Relaxed point defects in K2Cd3Te4 (Pnma)

Each is one defect in a periodic cell, named by the atoms that it adds and removes. Nearby atoms may have rearranged, and its site needn't be the most stable one. Unless it was free, the lattice is the bulk crystal's, which may come from another functional.

One Cd vacancy (Cd23K16Te32), relaxed in r2SCAN+rVV10:
71
Lattice="0 11.2545 -7.3295 0 11.2545 7.3295 15.1225 22.5091 0" pbc="T T T"
Te 13.121 31.002 -6.736
Cd 3.32 15.493 -6.318
Cd 11.199 27.049 -4.819
Te 2.535 11.376 -4.494
Te 1.98 17.212 -4.515
Te 5.539 19.692 -4.331
K 0.473 14.152 -3.728
K 7.506 22.556 -3.691
K 7.616 28.071 -3.477
K 14.519 30.919 -3.438
Te 9.647 25.285 -3.054
Te 13.132 27.792 -2.884
Te 13.167 34.139 -2.849
Te 9.753 19.788 -2.687
Te 9.769 30.978 -2.693
Cd 3.919 17.986 -2.604
Cd 3.967 21.475 -2.503
Cd 3.957 10.045 -2.37
Cd 4.387 13.979 -1.936
Cd 4.416 25.176 -1.905
Cd 12.158 25.322 -1.685
Cd 12.008 36.596 -1.704
Cd 11.502 21.497 -1.154
Cd 11.466 29.234 -1.171
Cd 11.475 32.692 -1.144
Te 2.104 8.43 -0.997
Te 5.575 16.42 -0.981
Te 2.29 19.696 -0.94
Te 5.622 22.863 -0.812
Te 5.601 11.601 -0.738
Te 5.493 27.69 -0.607
Te 1.967 14.089 -0.441
K 7.006 19.727 -0.183
K 7.05 30.901 -0.203
K 0.233 22.539 -0.045
K 15.05 28.142 0
K 15.112 39.446 -0.016
K 8.035 25.252 0.082
K 15.103 33.772 0.07
K 8.079 14.079 0.215
Te 13.093 30.952 0.608
Te 9.505 17.274 0.847
Te 9.567 22.168 0.811
Te 9.56 28.458 0.78
Te 9.565 33.41 0.816
Te 12.887 36.599 0.932
Te 13.008 25.299 0.977
Cd 3.719 15.876 1.143
Cd 3.729 12.387 1.25
Cd 3.356 19.84 1.624
Cd 3.029 8.44 1.654
Cd 10.628 19.72 1.984
Cd 10.601 30.933 1.986
Cd 11.265 23.591 2.491
Cd 11.256 27.011 2.457
Cd 11.273 34.814 2.522
Te 4.514 24.572 2.639
Te 5.372 14.187 2.755
Te 2.052 17.453 2.764
Te 2.02 10.892 2.87
K 0.567 14.184 3.23
Te 5.638 19.604 3.247
K 7.563 22.465 3.68
K 7.743 28.315 3.722
K 14.651 30.94 3.867
Te 9.531 25.311 4.19
Te 13.06 27.817 4.494
Te 13.217 34.13 4.466
Cd 3.829 17.805 4.934
Cd 11.405 29.284 6.204
Te 1.797 14.189 6.394
